Relaxed structures from a DFT study of these cases:
- a C vacancy with 3 N in place of 3 Si beside it near the interface of SiO2 on the polar faces of 4H-SiC
- a C vacancy near the interface of SiO2 on the polar faces of 4H-SiC

They can include metastable forms and reference structures, such as a clean host or a free molecule. Learned potentials proposed many of the starting structures, and made any amorphous part.

A periodic cell (C90H8N3O63Si117, charge -1), relaxed in r2SCAN:
281
Lattice="11.0972 0 0 -0.4268 11.089 0 -0.8096 0.6209 25.9901" pbc="T T T"
C 4.079 4.651 0.51
C 3.189 7.645 0.633
C 7.99 1.063 0.74
C 4.959 1.651 0.656
C 0.998 5.322 0.741
C 6.179 6.884 0.705
C 8.301 9.05 0.701
C 10.88 0.132 0.767
C 1.912 2.4 0.773
C 10.044 3.073 0.791
C 7.06 3.914 0.778
C 9.213 6.095 0.816
C 0.212 8.311 0.817
C 5.329 9.837 0.792
C 2.342 10.581 0.772
Si 3.651 2.914 1.247
Si 2.778 5.872 1.189
Si 5.761 5.151 1.298
Si 4.899 8.107 1.344
Si 7.061 10.342 1.277
Si 1.487 0.68 1.398
Si 6.625 2.197 1.351
Si 0.636 3.599 1.399
Si 8.768 4.345 1.389
Si 7.878 7.344 1.356
Si 1.923 8.84 1.365
Si 10.01 9.521 1.387
Si 4.059 11.063 1.377
Si 9.665 1.384 1.499
Si -0.196 6.608 1.451
C 2.781 5.863 3.148
C 6.63 2.175 3.234
C 3.651 2.916 3.174
C 5.756 5.137 3.198
C 7.904 7.342 3.239
C 4.903 8.097 3.231
C 7.066 10.332 3.194
C 1.506 0.687 3.279
C 9.645 1.405 3.33
C 0.658 3.629 3.278
C 8.774 4.387 3.258
C -0.186 6.597 3.304
C 1.938 8.828 3.258
C 10.033 9.543 3.271
C 4.064 11.058 3.254
Si 5.34 3.412 3.845
Si 4.478 6.366 3.846
Si 6.203 0.448 3.863
Si 3.221 1.2 3.887
Si 0.252 1.914 3.94
Si 8.346 2.659 3.874
Si 2.381 4.142 3.852
Si 10.486 4.867 3.906
Si 7.468 5.617 3.862
Si 1.531 7.095 3.883
Si 9.611 7.826 3.905
Si 6.619 8.592 3.85
Si 3.639 9.335 3.899
Si 0.651 10.05 3.911
Si 8.756 10.772 3.909
C 6.207 0.44 5.744
C 8.363 2.662 5.732
C 5.351 3.407 5.736
C 6.615 8.585 5.747
C 3.228 1.196 5.798
C 0.255 1.914 5.813
C 2.397 4.136 5.775
C 10.497 4.871 5.78
C 7.472 5.616 5.753
C 4.482 6.372 5.751
C 1.532 7.099 5.783
C 9.612 7.828 5.785
C 3.644 9.344 5.804
C 0.655 10.057 5.81
C 8.751 10.776 5.788
Si 6.651 2.171 6.314
Si 9.626 1.421 6.382
Si 3.682 2.901 6.444
Si 0.69 3.643 6.419
Si 8.776 4.385 6.365
Si 5.753 5.133 6.38
Si 2.8 5.86 6.426
Si -0.184 6.603 6.4
Si 7.888 7.348 6.385
Si 4.914 8.095 6.414
Si 1.943 8.831 6.44
Si 10.034 9.555 6.424
Si 7.035 10.297 6.411
Si 4.092 11.074 6.446
Si 1.531 0.692 6.464
C 6.704 2.175 8.132
C 9.637 1.416 8.24
C 8.79 4.39 8.228
C 0.707 3.637 8.299
C 5.737 5.126 8.263
C 2.787 5.846 8.326
C -0.192 6.611 8.271
C 7.869 7.353 8.256
C 4.901 8.091 8.314
C 1.943 8.84 8.332
C 10.022 9.563 8.3
C 7.016 10.3 8.3
C 1.541 0.696 8.377
C 3.726 2.872 8.377
C 4.113 11.102 8.369
Si 7.051 3.881 8.777
Si 9.172 6.135 8.847
Si 7.925 0.954 8.86
Si 10.079 3.126 8.864
Si 1.066 5.369 8.95
Si 6.166 6.832 8.921
Si 0.209 8.336 8.931
Si 8.289 9.076 8.924
Si -0.632 11.294 8.931
Si 5.151 1.726 9.027
Si 2.009 2.436 9.019
Si 4.043 4.589 9.006
Si 3.199 7.574 8.963
Si 5.296 9.819 9.003
Si 2.429 10.565 9.012
C 6.911 3.606 10.616
C 7.683 1.103 10.742
C 10.046 3.113 10.719
C 9.087 6.098 10.691
C 1.003 5.369 10.847
C 6.1 6.734 10.806
C 0.138 8.322 10.809
C 8.185 9.113 10.809
C -0.676 11.327 10.809
N 6.482 2.13 10.862
C 3.152 7.537 10.854
C 2.496 10.503 10.934
C 2.034 2.544 10.96
C 3.89 4.46 10.966
C 5.099 9.828 10.954
Si 8.652 4.281 11.123
Si 1.545 0.725 11.438
Si 5.707 4.91 11.439
Si -0.323 6.569 11.417
Si 7.807 7.298 11.408
Si 9.954 9.586 11.416
Si 9.489 1.489 11.477
Si 0.578 3.655 11.502
Si 2.705 5.827 11.513
Si 4.847 8.018 11.509
Si 1.869 8.784 11.459
Si 6.861 10.41 11.467
N 3.367 3.097 11.599
N 3.927 10.693 11.588
C 8.65 4.305 12.847
C 3.494 2.955 13.204
C 3.97 10.915 13.165
C 1.415 0.677 13.252
C 5.77 5.046 13.306
C -0.351 6.536 13.303
C 7.844 7.273 13.292
C 1.821 8.777 13.316
C 9.963 9.572 13.28
C 6.973 10.297 13.333
C 9.532 1.468 13.443
C 0.503 3.647 13.431
C 2.721 5.866 13.402
C 4.874 8.03 13.423
Si 3.139 1.148 13.761
C 6.591 2.148 13.781
Si 7.582 5.429 13.823
Si 6.103 0.439 13.947
Si 5.285 3.349 13.935
Si 10.114 4.795 13.865
Si 4.506 6.28 13.942
Si 1.347 7.066 13.923
Si 9.538 7.821 13.851
Si 0.576 10.047 13.881
Si 8.669 10.799 13.938
Si 0.177 1.888 13.984
Si 8.24 2.856 13.951
Si 2.197 4.19 14.04
Si 6.611 8.539 13.959
Si 3.511 9.198 14.023
C 8.702 4.467 15.174
O 2.998 1.065 15.424
H 1.154 7.143 15.364
O 9.496 7.961 15.484
O 0.685 10.242 15.523
O 0.449 1.681 15.642
O 5.079 3.631 15.572
O 4.723 6.213 15.58
O 6.942 8.565 15.595
O 8.682 10.529 15.575
O 5.374 11.212 15.556
O 1.983 4.444 15.683
O 3.282 8.91 15.651
Si 1.598 0.587 16.144
Si 8.433 9.014 16.127
H 8.712 4.571 16.255
Si 5.042 4.925 16.519
H 10.334 1.657 17.019
Si 6.09 0.605 17.062
Si 2.304 5.134 17.121
O 2.301 6.752 17.106
Si 3.02 8.214 17.103
O 7.328 1.648 17.232
O 3.797 4.683 17.528
O 6.22 5.214 17.594
O 4.781 1.349 17.7
O 8.686 8.937 17.699
O 1.731 0.45 17.755
O 4.469 8.093 17.813
O 9.917 1.444 17.867
O 5.998 10.326 17.89
O 2.059 9.107 18.056
Si 8.498 2.063 18.278
O 1.408 4.537 18.338
O 8.637 3.691 18.417
O 8.896 6.419 18.637
Si 5.516 8.982 18.652
Si 8.353 7.929 18.91
Si 1.468 10.357 18.887
Si 4.524 2.14 19.09
O 6.741 8.006 19.068
Si 5.849 4.96 19.191
O 2.975 2.569 19.265
O 5.48 3.395 19.326
Si 8.657 4.991 19.389
Si 1.853 3.655 19.64
O 0.032 10.074 19.578
O 8.102 1.409 19.715
H 4.821 5.847 19.724
O 4.795 9.468 20.01
O 7.199 5.143 20.074
O 2.474 10.665 20.149
O 4.964 1.105 20.248
O 0.523 2.912 20.202
O 9.081 8.514 20.223
O 9.776 4.784 20.536
Si 10.081 9.671 20.743
Si 4.029 10.723 20.655
O 2.401 4.606 20.871
Si 8.623 1.125 21.21
Si -0.55 3.548 21.248
O 9.191 10.93 21.248
O 9.486 2.422 21.691
O 1.067 6.684 21.748
O -0.205 9.027 22.002
O 7.316 0.904 22.166
Si 1.623 5.213 22.162
O 4.482 10.662 22.217
O 0.35 4.211 22.456
Si 0.222 7.658 22.727
Si 5.603 11.508 23.045
O 9.996 6.825 23.204
O 2.507 5.449 23.508
O 5.221 1.558 23.832
O 1.176 7.955 24.013
O 8.858 4.496 24.116
O 4.169 3.717 24.246
O 9.8 2.065 24.323
O 5.066 6.021 24.304
O 3.956 8.222 24.276
O 6.699 8.256 24.29
O 8.722 10.411 24.335
O 6.167 10.651 24.286
O 0.021 11.255 24.341
O 2.631 1.62 24.387
O 2.41 10.151 24.352
Si 9.626 5.912 24.479
Si 3.679 5.183 24.605
Si 4.1 2.218 24.762
Si 5.333 7.536 24.827
Si 2.458 8.591 24.769
Si 7.333 9.691 24.835
Si 1.517 11.349 24.921
Si 9.654 11.654 24.892
Si 8.83 3.151 25.053
O 7.477 2.164 25.328
O -0.059 5.697 25.295
O 8.595 6.811 25.36
H 1.018 3.029 25.668
H 6.277 4.523 25.673
H -0.61 8.885 25.712
H 4.483 10.47 25.69

A periodic cell (C90H8N3O63Si117, net moment 1 μB), relaxed in r2SCAN:
281
Lattice="11.0972 0 0 -0.4268 11.089 0 -0.8096 0.6209 25.9901" pbc="T T T"
C 4.047 4.64 0.516
C 3.155 7.635 0.636
C 7.944 1.048 0.749
C 4.922 1.636 0.651
C 0.955 5.309 0.738
C 6.14 6.871 0.713
C 8.258 9.038 0.711
C 10.833 0.121 0.771
C 1.869 2.389 0.766
C 9.994 3.058 0.794
C 7.016 3.898 0.79
C 9.167 6.076 0.825
C 0.167 8.299 0.816
C 5.29 9.822 0.793
C 2.302 10.57 0.766
Si 3.612 2.902 1.236
Si 2.739 5.862 1.177
Si 5.722 5.138 1.305
Si 4.861 8.093 1.346
Si 7.018 10.329 1.284
Si 1.442 0.669 1.386
Si 6.581 2.181 1.358
Si 0.586 3.585 1.39
Si 8.72 4.325 1.4
Si -0.241 6.594 1.445
Si 7.836 7.331 1.363
Si 1.881 8.829 1.353
Si 9.966 9.51 1.388
Si 4.02 11.049 1.369
Si 9.616 1.373 1.507
C 2.736 5.856 3.134
C 6.578 2.158 3.248
C 3.604 2.905 3.167
C 5.713 5.122 3.207
C 4.862 8.082 3.236
C 1.89 8.817 3.245
C 7.016 10.32 3.209
C 1.449 0.675 3.269
C 9.583 1.395 3.347
C 0.597 3.615 3.27
C 8.716 4.364 3.276
C -0.239 6.581 3.3
C 7.857 7.329 3.25
C 9.981 9.532 3.274
C 4.02 11.043 3.251
Si 5.296 3.397 3.845
Si 2.319 4.138 3.815
Si 4.435 6.35 3.842
Si 6.154 0.437 3.875
Si 3.166 1.183 3.858
Si 0.192 1.901 3.936
Si 8.28 2.641 3.908
Si 10.425 4.853 3.902
Si 7.421 5.603 3.871
Si 1.48 7.085 3.862
Si 9.564 7.814 3.903
Si 6.574 8.582 3.859
Si 3.59 9.317 3.884
Si 0.602 10.035 3.896
Si 8.706 10.759 3.92
C 5.298 3.392 5.744
C 2.317 4.144 5.718
C 6.15 0.428 5.775
C 3.165 1.18 5.76
C 0.183 1.9 5.817
C 8.275 2.639 5.797
C 10.419 4.86 5.781
C 7.426 5.605 5.767
C 4.444 6.353 5.755
C 1.476 7.09 5.759
C 9.566 7.818 5.786
C 6.573 8.581 5.766
C 3.592 9.319 5.789
C 0.604 10.038 5.795
C 8.7 10.764 5.808
Si 3.587 2.911 6.343
Si 1.471 0.671 6.428
Si 9.557 1.401 6.42
Si 6.558 2.148 6.391
Si 0.619 3.642 6.381
Si 8.707 4.369 6.403
Si 5.721 5.113 6.388
Si 2.742 5.857 6.383
Si -0.234 6.589 6.386
Si 7.848 7.339 6.387
Si 4.871 8.082 6.407
Si 1.892 8.812 6.42
Si 9.991 9.541 6.423
Si 6.99 10.294 6.44
Si 4.019 11.048 6.406
C 3.572 2.92 8.214
C 0.627 3.646 8.25
C 1.485 0.672 8.33
C 9.551 1.399 8.297
C 6.537 2.133 8.296
C 8.711 4.357 8.289
C 5.723 5.098 8.287
C 2.737 5.855 8.271
C -0.229 6.593 8.259
C 7.843 7.344 8.26
C 4.872 8.085 8.308
C 1.901 8.813 8.319
C 9.992 9.548 8.305
C 4.02 11.064 8.332
C 6.979 10.307 8.353
Si 4.807 1.728 8.875
Si 1.901 2.431 8.898
Si 10.043 3.112 8.875
Si 6.988 3.82 8.911
Si 3.997 4.612 8.891
Si 1.037 5.358 8.92
Si 9.146 6.125 8.851
Si 6.148 6.826 8.915
Si 3.176 7.558 8.944
Si 0.183 8.312 8.924
Si 8.269 9.065 8.929
Si -0.664 11.278 8.934
Si 7.836 0.958 8.989
Si 5.259 9.818 9.002
Si 2.363 10.527 8.989
C 10.128 3.091 10.73
C 9.149 6.127 10.694
C 2.124 2.516 10.807
C 7.04 3.638 10.797
C 3.933 4.385 10.801
C 1.038 5.351 10.825
C 6.139 6.731 10.796
C 3.192 7.49 10.843
C 0.182 8.303 10.806
C 8.23 9.098 10.814
C -0.576 11.297 10.813
C 7.826 1.093 10.938
C 5.134 9.822 10.948
C 2.536 10.466 10.92
N 3.563 2.933 11.083
Si 8.779 4.334 11.128
Si 1.645 0.711 11.425
Si 5.736 4.918 11.399
Si -0.263 6.563 11.421
Si 7.849 7.289 11.411
Si 10.012 9.567 11.411
Si 9.645 1.445 11.495
N 6.881 2.221 11.496
Si 0.684 3.631 11.479
Si 2.752 5.757 11.479
Si 4.884 7.998 11.501
Si 1.913 8.751 11.453
Si 6.929 10.361 11.48
N 3.963 10.671 11.568
C 8.787 4.34 12.841
C 6.693 2.184 13.083
C 4.026 10.898 13.138
C 5.819 5.041 13.247
C 1.514 0.663 13.257
C -0.271 6.523 13.318
C 7.901 7.257 13.297
C 1.882 8.753 13.31
C 10.017 9.552 13.266
C 7.032 10.268 13.341
C 0.606 3.61 13.418
C 2.794 5.806 13.379
C 4.93 8.005 13.423
C 9.636 1.446 13.457
Si 6.165 0.448 13.756
C 3.605 2.888 13.781
Si 7.649 5.413 13.798
Si 3.218 1.096 13.896
Si 8.39 2.867 13.865
Si 5.379 3.36 13.887
Si 10.23 4.779 13.879
Si 4.565 6.243 13.919
Si 1.437 7.033 13.923
Si 9.603 7.803 13.852
Si 0.627 10.02 13.873
Si 8.742 10.78 13.936
Si 0.289 1.862 14.005
Si 6.665 8.512 13.981
Si 3.568 9.174 14.012
Si 2.275 4.148 14.112
C 8.734 4.394 15.157
O 5.979 0.636 15.377
H 1.281 7.116 15.371
O 3.072 0.737 15.518
O 5.731 3.568 15.521
O 4.829 6.081 15.537
O 9.552 7.944 15.48
O 0.624 10.163 15.521
O 7.011 8.563 15.611
O 3.35 8.902 15.637
O 8.739 10.53 15.566
O 0.571 1.647 15.655
O 1.876 4.509 15.692
Si 8.515 9.017 16.131
Si 1.613 0.459 16.189
H 8.691 4.428 16.242
Si 5.248 4.803 16.458
Si 6.188 0.795 16.98
H 10.461 1.751 17.102
Si 2.439 5.081 17.097
O 2.533 6.691 17.105
Si 3.109 8.204 17.097
O 7.466 1.755 17.231
O 3.905 4.407 17.279
O 6.283 5.236 17.619
O 6.019 10.41 17.635
O 4.892 1.498 17.674
O 8.836 8.98 17.691
O 4.565 8.161 17.775
O 1.293 11.457 17.797
O 10.023 1.514 17.931
O 2.09 9.039 18.045
Si 8.597 2.125 18.33
O 1.575 4.586 18.372
O 8.703 3.748 18.488
Si 5.623 9.101 18.524
O 8.967 6.466 18.651
Si 8.437 7.984 18.896
O 6.828 8.108 18.941
Si 1.516 10.28 18.916
Si 4.574 2.215 19.1
Si 5.887 5.037 19.212
O 3.009 2.573 19.291
O 5.492 3.487 19.402
Si 8.702 5.064 19.439
O 0.102 10.011 19.644
O 8.146 1.419 19.724
Si 1.912 3.681 19.681
H 4.826 5.937 19.655
O 4.98 9.616 19.901
O 7.23 5.25 20.094
O 2.566 10.611 20.127
O 5.003 1.161 20.236
O 0.542 2.983 20.194
O 9.087 8.554 20.25
O 9.798 4.85 20.603
Si 4.116 10.759 20.615
Si -0.988 9.68 20.793
O 2.449 4.614 20.926
Si 8.659 1.147 21.23
Si -0.525 3.588 21.268
O 9.245 10.966 21.268
O 9.511 2.456 21.688
O 1.051 6.683 21.768
O -0.225 9.024 22.067
O 7.35 0.924 22.184
Si 1.635 5.226 22.194
O 4.542 10.654 22.178
O 0.377 4.209 22.489
Si 0.192 7.636 22.758
Si 5.621 11.518 23.042
O 9.958 6.804 23.211
O 2.499 5.484 23.542
O 5.197 1.554 23.806
O 8.811 4.474 24.114
O 1.136 7.922 24.052
O 4.134 3.706 24.244
O 9.739 2.043 24.321
O 5.059 6.004 24.322
O 3.925 8.201 24.281
O 6.664 8.253 24.297
O 2.371 10.131 24.343
O 8.7 10.381 24.346
O 6.154 10.661 24.295
O -0.015 11.259 24.342
O 2.61 1.601 24.377
Si 9.576 5.889 24.481
Si 3.668 5.175 24.622
Si 4.076 2.203 24.748
Si 5.304 7.525 24.834
Si 2.427 8.575 24.774
Si 7.302 9.681 24.843
Si 1.485 11.336 24.911
Si 9.615 11.639 24.894
Si 8.775 3.132 25.054
O 7.421 2.151 25.339
O -0.109 5.671 25.298
O 8.539 6.779 25.367
H 0.975 3.02 25.661
H 6.236 4.506 25.685
H -0.663 8.875 25.711
H 4.453 10.452 25.69

A periodic cell (C90H8N3O63Si117, net moment 1 μB), relaxed in r2SCAN:
281
Lattice="11.0972 0 0 -0.4268 11.089 0 -0.8096 0.6209 25.9901" pbc="T T T"
C 4.063 4.643 0.513
C 3.172 7.637 0.634
C 7.969 1.053 0.744
C 4.941 1.641 0.654
C 0.978 5.314 0.741
C 6.161 6.873 0.709
C 8.281 9.04 0.707
C 10.857 0.123 0.77
C 1.891 2.392 0.772
C 10.021 3.063 0.795
C 7.039 3.903 0.786
C 9.192 6.082 0.824
C 0.19 8.301 0.818
C 5.31 9.825 0.794
C 2.322 10.572 0.77
Si 3.632 2.906 1.241
Si 2.76 5.864 1.183
Si 5.742 5.141 1.301
Si 4.881 8.095 1.343
Si 7.041 10.332 1.278
Si 1.465 0.671 1.392
Si 6.603 2.187 1.354
Si 0.612 3.59 1.395
Si 8.745 4.333 1.396
Si 7.858 7.334 1.361
Si 1.901 8.83 1.357
Si 9.989 9.512 1.387
Si 4.039 11.052 1.371
Si 9.643 1.376 1.502
Si -0.218 6.598 1.452
C 2.761 5.855 3.145
C 6.605 2.163 3.242
C 3.629 2.908 3.173
C 5.736 5.125 3.205
C 7.882 7.332 3.248
C 4.885 8.082 3.233
C 7.043 10.322 3.2
C 1.478 0.678 3.275
C 9.616 1.397 3.34
C 0.63 3.619 3.277
C 8.747 4.373 3.271
C -0.21 6.585 3.307
C 1.913 8.817 3.251
C 10.009 9.533 3.275
C 4.042 11.045 3.253
Si 5.318 3.401 3.847
Si 2.352 4.137 3.836
Si 4.459 6.352 3.846
Si 6.18 0.438 3.864
Si 3.193 1.188 3.87
Si 0.225 1.905 3.938
Si 8.315 2.646 3.889
Si 10.458 4.855 3.907
Si 7.445 5.606 3.869
Si 1.508 7.084 3.876
Si 9.589 7.816 3.905
Si 6.598 8.584 3.853
Si 3.615 9.317 3.883
Si 0.628 10.039 3.904
Si 8.732 10.762 3.913
C 5.324 3.394 5.747
C 6.18 0.428 5.755
C 3.197 1.183 5.778
C 0.223 1.905 5.819
C 8.322 2.647 5.762
C 2.36 4.135 5.753
C 10.463 4.86 5.788
C 7.449 5.606 5.768
C 4.467 6.354 5.761
C 1.508 7.086 5.779
C 9.591 7.819 5.789
C 6.595 8.58 5.758
C 3.617 9.315 5.783
C 0.632 10.045 5.807
C 8.727 10.768 5.799
Si 6.609 2.153 6.346
Si 1.505 0.681 6.449
Si 9.596 1.41 6.395
Si 3.632 2.9 6.398
Si 0.661 3.637 6.409
Si 8.745 4.373 6.382
Si 5.737 5.114 6.394
Si 2.777 5.85 6.417
Si -0.206 6.592 6.394
Si 7.869 7.341 6.386
Si 4.894 8.082 6.407
Si 1.919 8.815 6.427
Si 10.014 9.545 6.422
Si 7.014 10.293 6.42
Si 4.051 11.041 6.4
C 6.626 2.147 8.204
C 9.601 1.411 8.265
C 3.648 2.882 8.306
C 0.679 3.636 8.293
C 8.755 4.373 8.258
C 5.73 5.099 8.3
C 2.774 5.836 8.321
C -0.208 6.601 8.27
C 7.856 7.349 8.262
C 4.889 8.082 8.312
C 1.921 8.82 8.325
C 10.007 9.556 8.305
C 6.998 10.305 8.329
C 4.056 11.045 8.302
C 1.517 0.687 8.367
Si 7.029 3.842 8.833
Si 9.161 6.133 8.846
Si 7.889 0.959 8.904
Si 4.963 1.672 8.891
Si 10.068 3.123 8.867
Si 1.055 5.364 8.943
Si 6.157 6.827 8.92
Si 0.196 8.324 8.926
Si 8.279 9.073 8.927
Si -0.646 11.287 8.929
Si 1.972 2.434 8.997
Si 4.022 4.571 8.991
Si 3.189 7.565 8.954
Si 5.274 9.817 8.991
Si 2.396 10.54 8.991
C 10.083 3.12 10.726
C 7.007 3.622 10.71
C 9.12 6.132 10.694
C 7.783 1.132 10.832
C 1.021 5.375 10.846
C 6.119 6.743 10.806
C 3.169 7.541 10.849
C 0.157 8.326 10.81
C 8.203 9.12 10.815
C -0.63 11.321 10.81
C 2.052 2.545 10.95
C 5.114 9.845 10.946
C 2.512 10.501 10.923
C 3.91 4.452 10.952
Si 8.734 4.335 11.122
N 6.744 2.207 11.151
Si 1.579 0.723 11.427
Si 5.728 4.933 11.421
Si -0.293 6.583 11.421
Si 7.825 7.309 11.411
Si 9.979 9.588 11.416
Si 9.585 1.482 11.479
Si 0.612 3.661 11.497
Si 2.726 5.832 11.502
Si 4.863 8.026 11.503
Si 1.886 8.787 11.454
Si 6.891 10.408 11.466
N 3.38 3.103 11.591
N 3.937 10.679 11.582
C 8.696 4.337 12.843
C 3.985 10.916 13.146
C 1.439 0.681 13.245
C 3.505 2.963 13.191
C 5.791 5.062 13.28
C -0.326 6.545 13.315
C 7.863 7.28 13.298
C 1.84 8.784 13.312
C 9.983 9.579 13.28
C 6.993 10.301 13.334
C 9.568 1.475 13.449
C 0.526 3.651 13.428
C 2.743 5.872 13.394
C 4.894 8.036 13.423
C 6.62 2.174 13.565
Si 3.155 1.15 13.76
Si 7.601 5.44 13.815
Si 6.112 0.423 13.884
Si 8.315 2.882 13.918
Si 5.279 3.387 13.868
Si 10.151 4.807 13.873
Si 4.522 6.284 13.934
Si 1.374 7.075 13.929
Si 9.559 7.831 13.857
Si 0.598 10.053 13.881
Si 8.698 10.805 13.94
Si 0.216 1.894 13.994
Si 2.211 4.202 14.035
Si 6.629 8.54 13.968
Si 3.526 9.197 14.021
C 8.691 4.436 15.17
O 3.027 1.061 15.42
H 1.193 7.151 15.372
O 5.22 3.562 15.521
O 9.511 7.971 15.487
O 0.707 10.246 15.519
O 5.424 11.423 15.506
O 0.486 1.687 15.646
O 4.765 6.152 15.56
O 6.962 8.588 15.599
O 3.311 8.921 15.649
O 8.702 10.546 15.572
O 1.991 4.445 15.669
Si 8.458 9.033 16.135
Si 1.628 0.585 16.153
H 8.677 4.502 16.254
Si 5.101 4.857 16.487
Si 6.124 0.684 17.058
H 10.375 1.684 17.051
Si 2.353 5.113 17.111
O 2.386 6.729 17.09
Si 3.05 8.216 17.103
O 7.373 1.709 17.229
O 3.838 4.584 17.458
O 6.261 5.166 17.569
O 4.816 1.405 17.712
O 8.736 8.968 17.699
O 1.765 0.438 17.757
O 4.503 8.121 17.796
O 6.012 10.356 17.799
O 9.946 1.454 17.887
O 2.061 9.085 18.046
Si 8.537 2.092 18.302
O 1.455 4.55 18.336
O 8.684 3.717 18.435
O 8.932 6.445 18.631
Si 5.556 9.024 18.611
Si 8.388 7.955 18.906
Si 1.488 10.34 18.892
O 6.774 8.038 19.016
Si 4.535 2.17 19.118
Si 5.873 4.979 19.177
O 2.98 2.578 19.282
O 5.485 3.427 19.37
Si 8.686 5.026 19.4
H 4.837 5.892 19.645
O 0.055 10.074 19.588
O 8.108 1.422 19.718
Si 1.863 3.671 19.654
O 4.864 9.522 19.972
O 7.217 5.187 20.058
O 2.508 10.644 20.137
O 0.519 2.942 20.195
O 9.088 8.537 20.229
O 4.971 1.126 20.264
O 9.787 4.819 20.56
Si 4.058 10.732 20.651
Si 10.095 9.687 20.756
O 2.406 4.624 20.88
Si 8.629 1.139 21.219
O 9.211 10.954 21.247
Si -0.546 3.569 21.259
O 9.484 2.445 21.688
O 1.052 6.689 21.754
O -0.209 9.034 22.017
O 7.324 0.907 22.173
Si 1.622 5.226 22.173
O 4.502 10.648 22.211
O 0.358 4.213 22.468
Si 0.204 7.657 22.738
Si 5.607 11.508 23.049
O 9.976 6.825 23.21
O 2.503 5.467 23.516
O 5.207 1.555 23.822
O 1.155 7.947 24.027
O 8.84 4.487 24.116
O 4.146 3.71 24.243
O 9.771 2.052 24.322
O 5.062 6.009 24.311
O 3.94 8.208 24.279
O 6.682 8.252 24.292
O 8.711 10.394 24.34
O 6.161 10.655 24.296
O 0.003 11.252 24.342
O 2.618 1.61 24.384
O 2.396 10.141 24.35
Si 9.604 5.905 24.48
Si 3.671 5.178 24.609
Si 4.085 2.21 24.755
Si 5.319 7.527 24.829
Si 2.444 8.582 24.77
Si 7.318 9.682 24.839
Si 1.501 11.34 24.916
Si 9.635 11.644 24.892
Si 8.805 3.142 25.054
O 7.452 2.157 25.334
O -0.082 5.688 25.298
O 8.568 6.795 25.367
H 0.997 3.022 25.667
H 6.259 4.513 25.681
H -0.638 8.874 25.713
H 4.468 10.457 25.691
